Relaxed structures: Im-3m Li(110) on Pa-3 PdSb2(100)

15 cells of Li(110) on 3 of PdSb2(100), with [1-1-5] along [011]; the film is strained by +2.4% and −3.5% in the plane and −0.2% along its normal. The learned potential PET-MAD placed the film on the substrate, for up to three pairs of terminations. DFT then relaxed up to 6 Å on each side of the interface, with the rest of the substrate held and the rest of the film rigid, and the same atoms of each slab alone.

The interface (Li75Pd24Sb48), relaxed in r2SCAN+rVV10:
147
Lattice="6.4948 6.4948 0 -12.9896 6.4948 0 0 0 35.84" pbc="T T F"
Sb -8.805 4.782 6.749
Sb -2.31 4.782 6.749
Sb 4.185 4.782 6.749
Sb -0.945 1.539 6.752
Sb -7.439 8.034 6.752
Sb -0.945 8.034 6.752
Pd -6.542 3.813 7.721
Pd -0.047 3.813 7.721
Pd -9.701 7.057 7.715
Pd -3.206 7.057 7.715
Pd 3.288 7.057 7.715
Pd -6.542 10.308 7.721
Sb -4.092 2.986 8.121
Sb 2.402 2.986 8.121
Sb -12.15 6.236 8.121
Sb -5.655 6.236 8.121
Sb 0.84 6.236 8.121
Sb -4.092 9.48 8.121
Sb -0.89 2.385 9.827
Sb -8.851 5.631 9.822
Sb -2.357 5.631 9.822
Sb 4.138 5.631 9.822
Sb -7.385 8.88 9.827
Sb -0.89 8.88 9.827
Pd -3.272 3.265 10.665
Pd 3.223 3.265 10.665
Pd -12.965 6.514 10.667
Pd -6.47 6.514 10.667
Pd 0.025 6.514 10.667
Pd -3.272 9.76 10.665
Sb -5.674 4.068 11.461
Sb 0.821 4.068 11.461
Sb -10.563 7.316 11.461
Sb -4.068 7.316 11.461
Sb 2.426 7.316 11.461
Sb -5.674 10.563 11.461
Sb -0.804 0.787 13.097
Sb -2.433 4.012 13.087
Sb 4.052 4.051 13.082
Sb -7.292 7.285 13.07
Sb -0.794 7.265 13.087
Sb -2.415 10.537 13.06
Pd -9.739 6.476 13.848
Pd -0.007 3.22 13.902
Pd -3.22 6.445 13.866
Pd 3.256 6.475 13.907
Pd -6.486 9.733 13.854
Pd 0.007 9.704 13.869
Sb -5.648 5.616 14.64
Sb -4.055 8.867 14.613
Sb -4.061 2.382 14.714
Sb 0.82 5.633 14.708
Sb -10.562 8.885 14.668
Sb -5.679 12.147 14.717
Sb -8.938 5.729 16.27
Sb -7.254 9.002 16.288
Sb -0.793 8.97 16.338
Sb -2.487 5.686 16.44
Sb 4.037 5.801 16.448
Sb -0.762 2.489 16.488
Pd -6.535 6.532 17.031
Pd -3.203 9.792 17.025
Pd -9.634 9.787 17.077
Pd 0.038 0.039 17.227
Pd -3.261 3.242 17.18
Pd -0.087 6.511 17.155
Sb -4.208 7.494 17.818
Sb -5.642 4.216 18.03
Sb 1.072 4.24 17.996
Sb -10.476 7.39 18.01
Sb -5.553 10.594 17.992
Sb 2.172 7.441 18.146
Li -1.851 1.141 18.742
Li -1.463 4.258 18.778
Li -8.313 4.994 18.794
Li -7.668 8.307 18.826
Li -8.05 11.306 18.861
Li -0.853 8.56 19.027
Li 0.373 1.966 19.454
Li 2.912 3.14 19.672
Li -5.817 6.438 19.737
Li -3.695 9.428 19.696
Li -3.906 3.128 19.812
Li 0.356 6.207 19.793
Li -2.714 6.438 19.79
Li -5.518 12.442 19.851
Li -9.423 6.991 20.532
Li 2.981 6.191 20.938
Li -6.353 9.929 21.091
Li -6.785 4.337 21.362
Li 0.876 3.871 21.638
Li -1.84 2.562 21.892
Li 5.6 6.213 22.026
Li 1.212 8.245 22.015
Li -1.866 8.477 22.017
Li -3.867 4.938 22.104
Li -4.611 7.736 22.095
Li -3.487 11.105 22.093
Li -1.099 5.82 22.171
Li -7.474 7.152 22.224
Li -11.408 7.62 22.23
Li -9.029 9.844 22.187
Li -0.151 1.524 24.442
Li -4.48 3.689 24.442
Li -1.45 4.122 24.442
Li 1.581 4.555 24.442
Li 4.612 4.988 24.442
Li -8.81 5.854 24.442
Li -5.779 6.287 24.442
Li -2.749 6.72 24.442
Li 0.282 7.153 24.442
Li 3.313 7.586 24.442
Li -10.109 8.452 24.442
Li -7.078 8.885 24.442
Li -4.047 9.318 24.442
Li -1.017 9.751 24.442
Li -5.346 11.916 24.442
Li -2.324 2.613 26.852
Li 0.707 3.046 26.852
Li -6.654 4.778 26.852
Li -3.623 5.211 26.852
Li -0.592 5.644 26.852
Li 2.439 6.077 26.852
Li 5.47 6.51 26.852
Li -10.984 6.943 26.852
Li -7.953 7.376 26.852
Li -4.922 7.809 26.852
Li -1.891 8.242 26.852
Li 1.14 8.675 26.852
Li -9.252 9.973 26.852
Li -6.221 10.406 26.852
Li -3.19 10.839 26.852
Li -0.156 1.526 29.207
Li -4.486 3.691 29.207
Li -1.455 4.124 29.207
Li 1.576 4.557 29.207
Li 4.607 4.99 29.207
Li -8.816 5.856 29.207
Li -5.785 6.289 29.207
Li -2.754 6.722 29.207
Li 0.277 7.155 29.207
Li 3.308 7.588 29.207
Li -10.115 8.454 29.207
Li -7.084 8.887 29.207
Li -4.053 9.32 29.207
Li -1.022 9.753 29.207
Li -5.352 11.918 29.207

The strained slab of Im-3m Li(110) alone (Li75), relaxed in r2SCAN+rVV10:
75
Lattice="6.4948 6.4948 0 -12.9896 6.4948 0 0 0 23.04" pbc="T T F"
Li -0.169 1.597 6.763
Li -4.503 3.795 6.776
Li -1.465 4.198 6.758
Li 1.559 4.64 6.761
Li 4.588 5.095 6.753
Li -8.825 5.948 6.771
Li -5.805 6.39 6.755
Li -2.769 6.802 6.767
Li 0.256 7.238 6.768
Li 3.281 7.693 6.752
Li -10.132 8.541 6.78
Li -7.102 8.989 6.758
Li -4.061 9.401 6.764
Li -1.035 9.839 6.755
Li -5.355 11.999 6.756
Li -2.302 2.655 9.118
Li 0.739 3.085 9.121
Li -6.63 4.844 9.111
Li -3.589 5.256 9.128
Li -0.566 5.681 9.119
Li 2.454 6.138 9.112
Li 5.5 6.553 9.126
Li -10.946 6.978 9.123
Li -7.929 7.44 9.121
Li -4.895 7.854 9.118
Li -1.86 8.28 9.125
Li 1.154 8.736 9.119
Li -9.223 10.038 9.116
Li -6.184 10.456 9.118
Li -3.152 10.877 9.121
Li -0.128 1.568 11.523
Li -4.457 3.733 11.523
Li -1.426 4.166 11.523
Li 1.604 4.599 11.523
Li 4.635 5.032 11.523
Li -8.787 5.898 11.523
Li -5.756 6.331 11.523
Li -2.726 6.764 11.523
Li 0.305 7.197 11.523
Li 3.336 7.63 11.523
Li -10.086 8.496 11.523
Li -7.055 8.929 11.523
Li -4.024 9.362 11.523
Li -0.994 9.795 11.523
Li -5.323 11.96 11.523
Li -2.301 2.657 13.933
Li 0.73 3.09 13.933
Li -6.631 4.822 13.933
Li -3.6 5.255 13.933
Li -0.569 5.688 13.933
Li 2.462 6.121 13.933
Li 5.493 6.554 13.933
Li -10.961 6.987 13.933
Li -7.93 7.42 13.933
Li -4.899 7.853 13.933
Li -1.868 8.286 13.933
Li 1.163 8.719 13.933
Li -9.229 10.018 13.933
Li -6.198 10.45 13.933
Li -3.167 10.883 13.933
Li -0.133 1.57 16.288
Li -4.463 3.735 16.288
Li -1.432 4.168 16.288
Li 1.599 4.601 16.288
Li 4.63 5.034 16.288
Li -8.793 5.9 16.288
Li -5.762 6.333 16.288
Li -2.731 6.766 16.288
Li 0.3 7.199 16.288
Li 3.331 7.632 16.288
Li -10.092 8.498 16.288
Li -7.061 8.931 16.288
Li -4.03 9.364 16.288
Li -0.999 9.797 16.288
Li -5.329 11.962 16.288
